Relaxed structures from a DFT study of an O vacancy near the interface of amorphous ZrO2 on amorphous Al2O3

They can include metastable forms and reference structures, such as a clean host or a free molecule. Learned potentials proposed many of the starting structures, and made any amorphous part.

A periodic cell (Al104O315Zr80, charge +2), relaxed in HSE06:
499
Lattice="11 11 0 -11 11 0 0 0 23.5601" pbc="T T T"
Al 3.295 7.078 0.044
Al -3.251 16.744 0.003
O -4.395 13.73 0.05
O 0.732 4.463 0.169
Zr 0.062 6.519 0.182
O 0.712 15.487 0.178
Zr 0.007 17.515 0.215
Al 3.193 18.09 0.249
Zr 1.108 9.432 0.351
Zr 4.63 13.214 0.398
Zr -6.369 13.265 0.438
Zr 1.036 20.438 0.389
O 3.749 5.338 0.509
O -3.91 7.183 0.517
O 7.175 7.302 0.512
O -1.413 3.109 0.589
O -8.719 11.079 0.602
O 2.281 11.121 0.56
O -1.373 14.077 0.551
O 3.74 16.379 0.59
Zr 8.098 12.817 0.804
O 8.818 10.942 0.91
Zr -2.848 12.786 0.862
O -0.943 8.236 1.032
Zr -2.99 8.857 1.002
Zr 8.042 8.975 1.03
Zr 4.514 9.954 1.044
Zr -6.584 10.018 1.063
O -0.912 19.265 1.068
O 1.672 7.506 1.219
O 1.665 18.535 1.301
O 4.391 7.715 1.397
O -2.434 10.905 1.413
O -6.649 7.742 1.498
O 0.855 1.925 1.643
O -3.584 4.938 1.601
O -3.606 16.006 1.612
O -4.72 9.796 1.657
O 0.862 12.924 1.691
O 6.368 9.902 1.771
Zr 5.308 5.744 1.914
Zr -5.664 5.767 1.95
O -6.614 12.022 1.968
O 4.345 12.031 1.966
O -6.035 14.635 2.042
O 5.006 14.617 2.002
O -0.765 5.824 2.099
O -0.797 16.818 2.12
Zr 0.028 3.788 2.196
Zr 0.006 14.791 2.201
O 0.768 9.745 2.366
O 0.688 20.825 2.379
O 6.984 12.513 2.529
O -4.023 12.598 2.64
O -7.726 9.841 2.735
O 3.334 9.824 2.664
Zr 2.074 11.543 2.751
Zr -8.972 11.568 2.763
O 1.616 4.288 3.128
Zr -0.376 8.033 3.053
O -2.548 8.892 3.075
O 8.49 9.031 3.099
O 1.591 15.331 3.136
Zr -0.423 19.109 3.087
Zr 2.957 7.901 3.244
Zr 2.96 18.907 3.313
Zr -2.715 5.317 3.401
O 3.909 6.111 3.377
O -4.363 6.654 3.388
O 6.627 6.687 3.396
Zr -3.573 10.724 3.363
Zr -2.731 16.319 3.407
O 3.905 17.097 3.411
O -1.494 3.607 3.597
Zr 7.335 10.754 3.642
Zr -5.832 13.349 3.624
Zr 5.189 13.325 3.552
O -1.539 14.566 3.57
O 1.239 7.056 3.87
O 1.186 18.169 3.952
O 9.076 11.742 4.133
O 3.3 12.532 4.098
O -7.72 12.552 4.094
O -1.995 11.656 4.247
O -4.065 14.918 4.224
O 6.958 14.884 4.202
O -1.621 6.932 4.378
O -1.656 17.964 4.372
O 5.978 9.487 4.472
O -4.913 9.581 4.455
O -10.045 11.737 4.463
O 0.98 11.682 4.456
Zr 2.677 4.967 4.649
O 4.448 14.823 4.714
O -6.596 14.88 4.723
Zr 2.721 15.899 4.657
Zr -3.539 7.93 4.885
Zr 7.434 7.912 4.873
O -0.095 8.934 4.945
O 6.528 12.342 5.045
Zr -2.68 13.466 5.024
Zr 8.368 13.487 4.995
O -0.202 19.975 5.004
O 3.42 8.38 5.137
O -7.524 8.346 5.19
O -4.585 12.511 5.227
Zr -0.602 10.796 5.536
Zr 10.363 10.858 5.514
O 8.342 9.778 5.591
O 1.82 3.381 5.682
O -3.478 5.961 5.707
O -2.472 9.551 5.692
O 1.827 14.345 5.675
O -3.482 16.968 5.705
Zr -8.678 12.386 5.962
Zr 2.333 12.357 5.954
Zr -5.165 15.729 6.002
Zr 5.868 15.691 6
Zr -0.056 18.141 6.045
Zr -0.108 7.141 6.079
O 1.64 16.899 6.135
O 1.596 5.923 6.164
Zr 4.745 9.407 6.184
Zr -6.206 9.456 6.16
O -1.017 1.911 6.282
O -0.783 5.159 6.301
O -6.877 11.408 6.309
O 4.149 11.386 6.31
O -0.986 12.91 6.266
O -0.761 16.186 6.302
O 4.154 5.89 6.456
O 4.178 16.832 6.454
O -3.273 3.457 6.673
O -4.501 8.321 6.652
O 6.513 8.298 6.659
O -3.238 14.481 6.691
O 1.282 10.843 6.777
O -9.744 10.869 6.766
Zr 0.747 4.117 7.238
O 4.912 14.227 7.221
O -6.112 14.267 7.218
Zr 0.765 15.117 7.232
Zr -5.249 12.42 7.442
O 1.132 19.08 7.423
Zr -2.481 5.228 7.534
O 1.1 8.083 7.453
Zr 5.704 12.376 7.543
Zr -2.476 16.256 7.515
Zr -3.184 9.708 7.581
Zr 7.797 9.7 7.572
O 9.888 10.44 7.555
O -1.074 10.456 7.593
O -3.213 11.809 7.647
Zr 2.915 17.89 7.638
O -1.606 18.324 7.626
Zr 2.868 6.886 7.678
O -1.586 7.266 7.661
O 7.741 11.805 7.707
O 1.576 2.304 7.93
O -5.175 10.362 7.913
O 1.586 13.302 7.927
O -4.544 5.262 7.976
O -7.2 8.72 7.961
O 3.761 8.711 7.983
O 5.811 10.31 7.95
O -4.55 16.285 7.97
Zr -1.431 12.614 8.25
Zr -1.472 1.601 8.272
O -0.986 3.715 8.418
O -0.956 14.727 8.414
Zr 0.724 20.867 8.432
O 1.575 5.433 8.545
Zr 0.744 9.869 8.464
O 1.594 16.453 8.523
O -6.978 12.007 8.907
O 4.012 11.979 8.906
Zr -5.863 15.23 9.042
Zr 5.13 15.222 9.051
O -4.807 13.426 9.225
O 6.166 13.408 9.272
O 4.122 17.058 9.441
O -0.045 0.691 9.517
O 4.114 6.051 9.451
O -2.625 9.244 9.474
O 8.376 9.265 9.479
Zr -6.672 10.042 9.534
O 0.01 11.73 9.526
O -2.368 16.582 9.541
O -2.383 5.568 9.565
Zr 4.323 10.021 9.569
O 3.246 3.631 9.788
O -8.803 10.421 9.768
O 2.203 10.416 9.815
Zr -8.699 12.775 9.771
Zr 2.269 12.78 9.786
O 3.244 14.635 9.761
Zr -1.527 7.434 9.914
Zr -1.527 18.446 9.896
O 0.063 8.708 10.045
O 0.071 19.704 10.029
O -2.041 2.193 10.139
O -2.024 13.189 10.123
O -5.216 8.514 10.182
O 5.788 8.505 10.194
O 2.298 7.389 10.294
O 2.309 18.4 10.304
Zr 2.17 5.33 10.487
Zr 2.174 16.335 10.469
O 0.825 3.76 10.649
Zr -1.384 4.068 10.635
O 0.85 14.748 10.644
Zr -1.377 15.071 10.622
O -5.14 10.961 10.673
O 5.837 10.956 10.709
O -0.378 6.085 11.11
Zr -6.515 7.288 11.089
Zr 4.498 7.267 11.097
Zr -5.364 12.894 11.098
O -5.375 15.05 11.079
O 5.619 15.045 11.092
O -0.363 17.078 11.092
Zr -3.697 9.624 11.187
Zr 7.307 9.623 11.19
Zr 5.625 12.891 11.154
O -7.332 9.135 11.436
Zr -0.794 0.857 11.463
O 3.673 9.104 11.452
Zr -0.787 11.874 11.466
O -7.266 12.577 11.463
O 3.711 12.612 11.455
Zr 1.571 19.95 11.543
O -2.539 7.858 11.595
Zr 1.568 8.951 11.557
O -2.537 18.852 11.576
O 1.313 1.452 11.722
O 1.307 12.461 11.748
O -2.747 11.336 11.929
O 8.247 11.342 11.931
O -2.732 4.483 12.168
O 3.269 5.921 12.208
O -4.821 6.569 12.217
O 6.189 6.568 12.228
O -2.734 15.479 12.15
O 3.268 16.923 12.198
O -0.801 2.728 12.277
Al -4.46 4.84 12.302
O -0.015 10.13 12.293
O -0.797 13.753 12.263
Al -4.457 15.833 12.299
O -0.025 21.122 12.299
Al 0.898 3.187 12.355
Al 0.907 14.201 12.367
Al -0.22 6.303 12.871
Al -8.26 12.231 12.908
Al 2.747 12.239 12.921
O -4.515 13.101 12.928
Al -0.209 17.295 12.858
O 1.149 7.474 13.009
O 6.499 13.113 12.959
O 1.149 18.477 13.004
Al -3.436 7.361 13.111
Al -3.41 18.357 13.11
O 0.687 4.804 13.213
O -4.025 9.11 13.156
O 7.033 9.113 13.169
O 0.712 15.811 13.217
O -8.873 10.48 13.433
O 2.141 10.488 13.416
O 2.233 2.924 13.52
Al -2.868 12.338 13.516
Al 8.131 12.332 13.525
O 2.236 13.919 13.544
O -1.882 6.344 13.721
O -1.871 17.335 13.693
Al 2.758 6.623 13.787
O 4.278 11.667 13.811
Al 2.743 17.601 13.789
O -6.775 11.681 13.877
O 9.823 11.738 13.879
O -1.162 11.758 13.857
O -4.36 4.628 14.07
Al -2.574 4.565 14.146
O -7.433 8.192 14.137
O 3.58 8.201 14.129
Al -10.673 10.673 14.065
Al 0.341 10.687 14.059
O -4.364 15.614 14.066
Al -2.571 15.567 14.147
Al 3.619 10.036 14.425
Al -5.355 12.536 14.393
Al 5.659 12.523 14.422
O -2.337 2.831 14.461
Al -7.411 10.027 14.457
O -2.336 13.83 14.452
O 4.417 5.865 14.67
O -3.965 11.458 14.711
O 7.052 11.452 14.728
O 4.404 16.844 14.66
Al 1.527 4.139 14.802
Al -4.14 9.68 14.833
Al 1.538 15.108 14.843
O -4.217 7.355 14.911
O 6.809 7.376 14.917
Al 6.889 9.672 14.851
O 0.88 1.233 15.018
Al -0.759 2.142 15.062
O 0.878 12.209 15.062
Al -0.754 13.141 15.079
O 1.969 5.874 15.232
Al -6.092 7.518 15.164
Al 4.924 7.541 15.171
Al -5.589 15.599 15.323
Al 5.411 15.592 15.319
O 1.967 16.857 15.255
O -5.822 9.516 15.438
O 5.202 9.496 15.425
O -0.169 9.662 15.41
O -0.158 3.854 15.491
O -0.157 14.856 15.49
O -0.161 20.686 15.462
O -5.753 13.776 15.61
O 5.309 13.78 15.634
O -2.756 9.195 15.832
O 8.236 9.23 15.919
O -2.548 5.219 16.008
O -7.924 10.827 16.017
O 3.133 10.85 15.95
O -2.552 16.228 15.98
O 2.433 3.26 16.108
Al -2.773 7.337 16.069
Al -8.78 12.418 16.112
Al -2.779 18.345 16.103
Al 2.198 12.353 16.209
O 2.406 14.195 16.157
O -1.002 7.086 16.427
O -1.012 18.123 16.415
Al -1.678 10.463 16.547
O -1.307 12.261 16.512
O 9.717 12.276 16.525
Al -0.731 5.209 16.616
Al 9.362 10.472 16.6
Al -0.743 16.215 16.617
Al 0.05 8.486 16.704
O -6.729 7.334 16.821
O 4.266 7.331 16.83
Al 0.065 19.49 16.752
Al 2.358 6.308 16.956
Al 2.295 17.29 16.992
O -5.167 15.872 17.081
O 5.839 15.888 17.074
Al -6.666 10.321 17.209
Al 4.354 10.339 17.194
O 1.603 7.914 17.361
Al -5.465 13.405 17.379
Al 5.597 13.393 17.408
O 1.648 18.969 17.415
Al -3.407 4.804 17.54
O 0.809 5.42 17.507
Al -3.364 15.715 17.521
O 0.73 16.549 17.537
O -3.662 7.153 17.644
O -5.638 11.703 17.637
O 5.418 11.699 17.589
O -3.738 13.888 17.562
O -2.991 11.074 17.749
Al -2.435 12.73 17.748
O 7.348 13.927 17.693
O -3.667 18.122 17.654
O -0.675 9.716 17.829
O -8.636 12.643 17.831
Al 8.664 12.76 17.807
Al 2.462 3.488 17.905
O 8.11 11.105 17.907
O 2.477 12.533 17.92
Al 2.533 14.369 17.948
O -0.615 20.748 17.889
Al -5.42 7.604 17.956
Al 5.589 7.602 17.971
O 3.188 5.194 18.096
O -5.515 9.32 18.14
O 5.527 9.319 18.133
O -1.391 15.403 18.129
O 3.163 16.157 18.068
O -1.352 4.443 18.193
O 2.967 10.072 18.38
O -7.995 10.12 18.584
O -6.656 14.145 18.593
O 4.399 14.139 18.565
Al 4.844 15.958 18.624
Al 4.892 4.972 18.658
Al -4.269 10.442 18.745
Al 6.825 10.315 18.804
Al 2.118 8.668 18.883
Al 2.119 19.672 18.975
O 1.166 14.54 19.121
O 1.195 3.454 19.23
Al 0.224 5.005 19.175
Al -8.529 11.654 19.229
Al 0.17 16.043 19.201
O -3.386 5.261 19.291
O -5.75 6.569 19.309
O 5.278 6.589 19.34
O -1.88 13.101 19.348
O -3.368 16.151 19.261
O -1.561 2.085 19.398
Al -3.011 7.155 19.439
Al -0.355 10.38 19.444
Al 2.626 11.498 19.439
Al -2.996 18.01 19.437
Al -0.355 21.382 19.538
O 7.628 8.9 19.607
O -3.407 9.044 19.553
O -1.322 6.993 19.738
O 0.804 11.649 19.721
O -1.274 17.927 19.684
Al -2.253 3.956 19.767
O -10.204 11.742 19.782
Al -2.177 14.885 19.796
O 0.675 9.006 19.859
O 0.686 20.028 19.946
O 1.079 6.199 20.173
O 3.003 7.874 20.153
O 1.111 17.246 20.179
Al 0.165 2.39 20.265
O 6.659 11.387 20.277
O -4.363 11.56 20.261
O 3.017 18.904 20.257
O -7.38 12.209 20.422
Al 0.947 13.316 20.39
O -5.644 15.43 20.41
O 5.267 15.423 20.42
O 2.699 12.983 20.463
Al -6.945 14.106 20.527
Al 0.019 7.565 20.63
O -1.589 10.819 20.604
Al 3.922 14.189 20.584
O 9.434 10.828 20.696
Al 8.228 12.237 20.664
Al -2.757 12.328 20.732
O 7.647 13.964 20.721
Al -0.004 18.554 20.658
O -0.763 4.104 20.756
O 3.677 10.609 20.752
O -0.711 15.238 20.751
Al 2.695 6.227 20.964
Al 2.656 17.23 21.042
Al -5.202 6.049 21.07
Al 5.724 6.09 21.137
O -3.883 7.215 21.077
O -3.132 14.101 21.109
O -3.766 18.018 21.119
Al -3.92 8.958 21.22
O 2.956 4.375 21.261
Al 7.216 8.76 21.318
O -5.637 9.59 21.301
Al -5.875 11.553 21.337
Al 3.912 8.846 21.368
Al 5.216 11.243 21.424
O 2.926 15.475 21.377
Al -6.965 8.498 21.543
O 5.011 13.201 21.59
O 5.602 9.345 21.655
O -5.901 13.411 21.787
Al 6.357 14.416 21.762
O -6.61 6.813 21.938
O 4.289 6.89 21.899
Al -4.55 14.531 21.956
O 0.367 2.375 22.084
O 0.419 13.386 22.116
O 0.103 8.042 22.338
O -4.404 5.053 22.387
Al -1.561 10.65 22.355
O 8.446 12.258 22.408
O 0.083 19.014 22.37
O 8.314 9.337 22.545
O -2.819 9.39 22.549
O -2.578 12.062 22.514
Al -0.654 3.819 22.645
O 1.953 6.251 22.617
Al 9.381 10.769 22.569
Al -0.674 14.831 22.572
O -4.6 16.144 22.6
O 1.958 17.319 22.702
O -1.565 5.464 22.938
O 3.103 8.883 23.037
O -10.907 10.941 23.011
O -1.598 16.478 22.967
Al 2.483 4.467 23.061
O -7.846 8.858 23.065
O -0.011 10.91 23.105
O -6.111 11.341 23.105
O 5.079 11.322 23.21
Al 2.475 15.511 23.155
O -8.263 13.693 23.392
Al 1.229 1.474 23.461
Al -3.232 5.646 23.546
Al 1.238 12.516 23.512
O 2.75 13.747 23.464
O 6.55 13.739 23.455

A periodic cell (Al104O315Zr80, charge +1, net moment 1 μB), relaxed in HSE06:
499
Lattice="11 11 0 -11 11 0 0 0 23.5601" pbc="T T T"
Al 3.268 7.106 0.068
Al 3.287 18.123 0.087
O 0.701 4.482 0.164
Zr 0.025 6.538 0.182
O 0.694 15.501 0.157
Zr 0.006 17.545 0.183
Zr 1.088 9.453 0.381
Zr -6.426 13.226 0.427
Zr 4.617 13.244 0.427
Zr 1.089 20.447 0.408
O 3.722 5.372 0.525
O -3.866 7.25 0.482
O 7.102 7.236 0.5
O -1.42 14.081 0.523
O 3.739 16.398 0.549
O -1.419 3.08 0.578
O -8.729 11.132 0.586
O 2.277 11.136 0.571
Zr -2.922 12.805 0.793
Zr 8.091 12.787 0.832
Zr -2.959 8.902 1.05
Zr 4.46 9.971 1.031
O -0.917 8.262 1.06
Zr 8.012 8.894 1.056
Zr -6.545 9.98 1.057
O -0.932 19.267 1.065
O 1.65 7.535 1.236
O 1.642 18.55 1.278
O -6.64 7.749 1.437
O 4.358 7.732 1.41
O 8.557 10.932 1.38
O -2.456 10.956 1.393
O -3.598 4.981 1.605
O -3.608 15.961 1.589
O 0.843 1.94 1.668
O -4.708 9.787 1.729
O 6.286 9.795 1.743
O 0.847 12.94 1.675
Zr -5.683 5.758 1.925
Zr 5.314 5.753 1.893
O -6.682 12.044 1.99
O 4.314 12.059 1.983
O -6.04 14.637 2
O 4.984 14.646 2.012
O -0.782 5.834 2.102
O -0.796 16.835 2.11
Zr -0.003 3.798 2.203
Zr -0.015 14.801 2.176
O 0.744 9.792 2.375
O 0.724 20.808 2.393
O -4.072 12.62 2.569
O 6.921 12.598 2.567
O -7.712 9.845 2.695
O 3.306 9.844 2.675
Zr -8.948 11.58 2.764
Zr 2.063 11.572 2.759
O 1.59 4.306 3.13
Zr -0.359 8.045 3.074
O 8.472 8.946 3.109
O -2.519 8.95 3.107
O 1.573 15.316 3.118
Zr -0.381 19.056 3.073
Zr 2.978 7.907 3.238
Zr 2.957 18.907 3.253
Zr -2.736 5.336 3.412
O 3.921 6.11 3.37
O -4.363 6.691 3.382
O 6.644 6.688 3.368
Zr -3.602 10.784 3.382
Zr 7.399 10.772 3.431
Zr -2.739 16.331 3.393
O 3.906 17.112 3.384
O -1.527 3.6 3.591
Zr -5.842 13.374 3.601
Zr 5.159 13.36 3.601
O -1.537 14.583 3.567
O 1.261 7.067 3.876
O 1.231 18.087 3.92
O -7.721 12.572 4.114
O 3.279 12.567 4.114
O -1.991 11.68 4.238
O 9.035 11.714 4.201
O -4.064 14.927 4.217
O 6.94 14.924 4.224
O -1.616 6.949 4.383
O -1.624 17.95 4.382
O -4.904 9.61 4.476
O 6.068 9.582 4.463
O -10.037 11.733 4.466
O 0.969 11.706 4.464
Zr 2.668 4.984 4.638
Zr 2.665 15.956 4.631
O -6.594 14.902 4.706
O 4.41 14.89 4.712
Zr 7.459 7.948 4.869
Zr -3.536 7.959 4.878
O -0.08 8.944 4.962
Zr -2.665 13.486 5.022
Zr 8.337 13.491 5.025
O -0.116 19.958 4.969
O -7.521 8.395 5.124
O 3.475 8.392 5.116
O 6.47 12.448 5.125
O -4.553 12.485 5.151
Zr -0.608 10.809 5.539
Zr 10.385 10.828 5.528
O 1.826 3.397 5.681
O -3.478 5.987 5.711
O -2.462 9.562 5.711
O 8.48 9.641 5.663
O 1.816 14.38 5.671
O -3.483 16.986 5.703
Zr -8.681 12.397 5.966
Zr 2.317 12.385 5.965
Zr -5.163 15.748 5.989
Zr 5.84 15.747 5.999
Zr -0.109 7.155 6.097
Zr 4.777 9.45 6.148
Zr -0.079 18.15 6.068
O 1.599 5.938 6.166
Zr -6.22 9.458 6.152
O 1.622 16.92 6.164
O -0.994 1.925 6.279
O -0.783 5.174 6.309
O -6.869 11.42 6.313
O 4.136 11.415 6.306
O -0.985 12.92 6.271
O -0.77 16.18 6.304
O 4.154 5.895 6.457
O 4.171 16.896 6.466
O 6.502 8.327 6.646
O -3.261 3.477 6.696
O -4.505 8.333 6.65
O -3.25 14.484 6.687
O -9.728 10.867 6.772
O 1.272 10.858 6.78
Zr 0.753 4.132 7.237
O -6.102 14.269 7.198
O 4.903 14.263 7.208
Zr 0.762 15.13 7.236
Zr -5.254 12.42 7.446
O 1.124 19.094 7.443
Zr -2.486 5.243 7.536
O 1.112 8.097 7.458
Zr 5.736 12.411 7.467
Zr -2.48 16.257 7.518
Zr -3.19 9.711 7.588
Zr 7.81 9.711 7.574
O -1.078 10.468 7.604
O 9.917 10.463 7.585
O -3.22 11.814 7.635
O -1.586 18.305 7.646
Zr 2.882 6.904 7.677
O -1.579 7.283 7.674
O 7.772 11.816 7.656
Zr 2.897 17.901 7.676
O 1.584 2.318 7.929
O -5.179 10.366 7.927
O 5.821 10.355 7.926
O 1.592 13.317 7.922
O -4.551 5.289 7.977
O -7.217 8.737 7.96
O 3.778 8.734 7.958
O -4.551 16.296 7.964
Zr -1.444 1.611 8.259
Zr -1.436 12.612 8.252
O -0.971 3.727 8.427
O -0.961 14.726 8.418
O 1.576 5.449 8.545
Zr 0.746 9.879 8.467
O 1.579 16.457 8.545
Zr 0.745 20.878 8.451
O -6.977 12.015 8.92
O 4.015 12.001 8.905
Zr -5.867 15.235 9.026
Zr 5.131 15.228 9.043
O -4.812 13.428 9.217
O 6.178 13.417 9.238
O 4.117 6.062 9.44
O -0.002 0.726 9.524
O -2.626 9.248 9.483
O 8.382 9.26 9.475
Zr -6.668 10.048 9.541
Zr 4.33 10.042 9.54
O 0.016 11.739 9.524
O -2.368 16.583 9.545
O 4.12 17.061 9.451
O -2.381 5.575 9.567
O 3.251 3.641 9.773
O -8.791 10.431 9.791
O 2.211 10.423 9.806
Zr -8.715 12.783 9.783
Zr 2.282 12.783 9.782
O 3.246 14.643 9.765
Zr -1.522 7.438 9.923
Zr -1.515 18.444 9.903
O 0.077 19.713 10.039
O -2.034 2.187 10.129
O 0.069 8.711 10.051
O -2.031 13.183 10.119
O -5.218 8.517 10.183
O 5.788 8.516 10.175
O 2.307 7.4 10.294
O 2.316 18.404 10.307
Zr 2.179 5.332 10.482
Zr 2.177 16.335 10.483
Zr -1.378 4.065 10.628
O 0.856 14.747 10.649
Zr -1.368 15.065 10.612
O 0.849 3.749 10.654
O -5.146 10.965 10.692
O 5.848 10.959 10.694
O -0.366 6.076 11.11
Zr -6.514 7.291 11.099
Zr 4.496 7.284 11.087
Zr -5.38 12.904 11.094
Zr 5.634 12.893 11.122
O 5.622 15.045 11.079
O -5.37 15.061 11.06
O -0.351 17.078 11.093
Zr -3.7 9.623 11.195
Zr 7.308 9.622 11.185
O -7.327 9.134 11.449
O 3.677 9.119 11.45
Zr -0.786 0.864 11.462
Zr -0.782 11.866 11.463
O -7.282 12.612 11.47
O 3.723 12.62 11.46
O -2.535 7.859 11.603
Zr 1.575 8.946 11.565
O -2.528 18.858 11.581
Zr 1.574 19.953 11.562
O 1.309 1.453 11.745
O 1.315 12.457 11.744
O -2.741 11.329 11.926
O 8.254 11.336 11.926
O -2.722 15.482 12.13
O -2.738 4.471 12.153
O 3.273 5.928 12.203
O -4.817 6.569 12.215
O 6.196 6.583 12.202
O -0.799 13.744 12.249
O 3.273 16.918 12.211
O -0.8 2.74 12.266
Al -4.461 4.839 12.29
O -0.01 10.127 12.296
Al -4.441 15.851 12.265
O -0.026 21.123 12.296
Al 0.903 3.189 12.37
Al 0.904 14.19 12.368
Al -0.208 6.286 12.875
Al -8.254 12.227 12.924
Al 2.755 12.235 12.918
O -4.515 13.104 12.913
O 6.496 13.101 12.941
Al -0.203 17.29 12.861
O 1.154 7.465 13.016
O 1.156 18.469 13.012
Al -3.431 7.355 13.121
Al -3.413 18.361 13.11
O 0.699 4.794 13.227
O -4.023 9.105 13.165
O 7.02 9.115 13.163
O 0.701 15.796 13.222
O -8.874 10.474 13.414
O 2.133 10.5 13.43
Al -2.87 12.348 13.5
Al 8.132 12.331 13.515
O 2.226 2.904 13.552
O 2.22 13.899 13.56
O -1.877 6.32 13.705
O -1.867 17.334 13.686
Al 2.771 6.606 13.803
O -6.753 11.655 13.847
O 4.274 11.663 13.822
O -1.157 11.767 13.845
Al 2.762 17.592 13.809
O 9.834 11.751 13.866
O -4.348 15.656 14.03
O -4.369 4.619 14.056
Al -2.579 4.556 14.131
O -7.423 8.184 14.144
Al -10.667 10.679 14.063
Al 0.337 10.691 14.065
Al -2.565 15.575 14.128
O 3.56 8.211 14.151
Al -7.409 10.019 14.442
Al 3.606 10.042 14.441
Al -5.361 12.542 14.388
Al 5.659 12.525 14.414
O -2.339 13.839 14.436
O -2.34 2.825 14.457
O 4.418 5.897 14.65
O -3.958 11.473 14.7
O 7.054 11.453 14.722
O 4.401 16.852 14.69
Al 1.534 4.087 14.842
Al -4.142 9.704 14.831
Al 6.882 9.675 14.845
Al 1.523 15.09 14.849
O -4.208 7.327 14.91
O 6.803 7.378 14.915
O 0.867 1.202 15.077
Al -0.762 2.131 15.078
O 0.852 12.2 15.109
Al -0.775 13.132 15.09
O 1.983 5.826 15.25
Al -6.076 7.53 15.19
Al 4.917 7.562 15.187
Al -5.568 15.643 15.285
Al 5.42 15.598 15.323
O 1.956 16.835 15.256
O -5.81 9.504 15.439
O 5.2 9.506 15.437
O -0.187 9.65 15.398
O -0.188 20.662 15.418
O -0.164 3.839 15.494
O -5.757 13.848 15.528
O -0.172 14.843 15.499
O 5.299 13.785 15.622
O -2.775 9.192 15.833
O 8.228 9.219 15.905
O -2.564 5.196 15.99
O -7.95 10.784 15.971
O 3.119 10.846 15.967
O -2.566 16.23 15.97
Al -2.797 7.332 16.088
Al -2.789 18.337 16.106
O 2.384 3.181 16.179
Al -8.813 12.332 16.229
Al 2.192 12.353 16.231
O 2.393 14.198 16.177
O -1.027 7.085 16.403
O -1.02 18.109 16.408
Al -1.685 10.437 16.541
O -1.384 12.234 16.493
O 9.684 12.26 16.528
Al -0.762 5.19 16.602
Al 9.35 10.457 16.578
Al -0.768 16.199 16.619
Al 0.046 8.469 16.687
Al 0.061 19.479 16.705
O 4.3 7.347 16.846
O -6.666 7.37 16.855
Al 2.283 6.265 16.982
Al 2.242 17.246 16.997
O -5.16 15.898 17.052
O 5.858 15.855 17.083
Al -6.656 10.322 17.178
Al 4.355 10.335 17.206
O 1.608 7.917 17.346
Al -5.496 13.439 17.293
O -5.731 11.77 17.404
Al 5.561 13.404 17.404
O 1.628 18.925 17.356
Al -3.372 4.699 17.524
O 0.725 5.482 17.524
O -3.759 13.876 17.529
Al -3.368 15.693 17.51
O 5.37 11.72 17.579
O 0.701 16.511 17.551
O -3.649 7.163 17.675
Al -2.503 12.678 17.745
O 7.32 13.863 17.704
O -3.656 18.145 17.674
O -0.664 9.709 17.815
O -2.992 10.999 17.807
Al 8.643 12.716 17.828
O -0.595 20.752 17.844
O 8.102 11.058 17.908
O 2.473 12.545 17.941
Al 2.486 3.394 17.966
Al -5.391 7.643 18.007
Al 5.601 7.615 17.99
O -8.584 12.556 17.959
Al 2.521 14.383 17.971
O -1.408 4.365 18.143
O 3.155 5.175 18.096
O -1.439 15.396 18.122
O 3.174 16.173 18.07
O 5.539 9.336 18.172
O -5.467 9.371 18.205
O -8.034 10.096 18.422
O 2.963 10.072 18.393
O -6.626 14.167 18.542
Al 4.876 4.983 18.618
O 4.393 14.163 18.595
Al 4.871 15.985 18.639
Al 2.112 8.662 18.88
Al -4.111 10.252 18.896
Al 6.858 10.284 18.859
Al 2.131 19.666 18.888
O 1.14 14.545 19.142
O 1.135 3.499 19.184
Al 0.154 5.069 19.191
Al 0.125 16.048 19.229
O -3.396 5.167 19.261
O 5.277 6.581 19.347
O -1.895 13.07 19.321
O -3.414 16.133 19.257
O -1.596 2.062 19.429
O -5.715 6.589 19.352
Al -0.339 10.379 19.427
Al -8.375 11.542 19.44
Al -2.995 6.993 19.461
Al 2.649 11.506 19.45
Al -3.004 17.979 19.455
Al -0.284 21.397 19.47
O -1.266 6.798 19.688
O -3.326 8.864 19.685
O 7.634 8.875 19.67
O 0.826 11.632 19.742
O -1.276 17.881 19.677
Al -2.241 3.9 19.777
O 0.644 8.975 19.838
O -10.15 11.727 19.836
Al -2.229 14.846 19.779
O 0.693 20.008 19.88
O 1.109 6.217 20.171
O 3.008 7.911 20.169
O 1.109 17.243 20.179
O 3.029 18.933 20.184
Al 0.237 2.394 20.263
O -4.348 11.434 20.269
O 6.682 11.405 20.298
Al 0.957 13.307 20.396
O -5.723 15.424 20.428
O 5.298 15.444 20.448
O 2.709 12.999 20.473
Al -7.096 14.19 20.495
Al 0.002 7.536 20.617
O -1.586 10.8 20.571
O 9.455 10.789 20.611
Al 3.932 14.216 20.585
Al 0 18.558 20.623
O -0.751 4.111 20.747
Al 8.238 12.239 20.73
Al -2.783 12.29 20.701
O -0.783 15.225 20.75
O 3.706 10.628 20.757
O -7.387 10.746 20.813
O 7.729 13.981 20.896
Al 2.684 6.28 20.999
O -3.258 14.033 21.012
Al 2.675 17.31 21.028
Al -5.302 6.091 21.17
Al 5.699 6.078 21.15
O -3.775 7 21.155
O -3.774 17.986 21.151
O 2.917 4.462 21.314
Al -3.802 8.731 21.385
Al 7.206 8.722 21.375
Al -7.105 8.905 21.402
Al 3.92 8.871 21.383
Al -5.792 11.306 21.431
Al 5.227 11.277 21.447
O 2.946 15.525 21.357
O -5.409 9.401 21.605
O -6.065 13.215 21.57
O 5.02 13.22 21.59
O 5.613 9.362 21.695
Al 6.34 14.448 21.81
Al -4.71 14.457 21.813
O -6.7 6.949 21.946
O 4.285 6.919 21.918
O 0.334 2.364 22.092
O 0.416 13.403 22.109
O 0.038 8.028 22.318
Al -1.525 10.653 22.324
O 0.043 19.052 22.33
Al 9.476 10.634 22.375
O -4.584 5.058 22.541
O -2.573 12.045 22.475
O 8.454 12.056 22.489
Al -0.68 3.825 22.64
O 1.924 6.305 22.647
O -2.664 9.327 22.589
O 8.336 9.312 22.596
Al -0.686 14.845 22.567
O -4.631 16.065 22.552
O 1.928 17.344 22.681
O -1.603 5.455 22.936
O 3.087 8.908 23.043
O -1.614 16.49 22.958
Al 2.453 4.509 23.093
O -7.905 8.924 23.064
O 0.015 10.931 23.078
Al 2.462 15.541 23.127
O 0.019 21.934 23.107
O -5.952 11.339 23.217
O 5.059 11.351 23.225
O 2.702 2.728 23.393
O 2.743 13.77 23.448
Al 1.198 1.5 23.484
Al -3.268 5.682 23.537
Al 1.241 12.532 23.503
O -4.503 13.678 23.463
O 6.558 13.696 23.474
Al -3.288 16.683 23.521
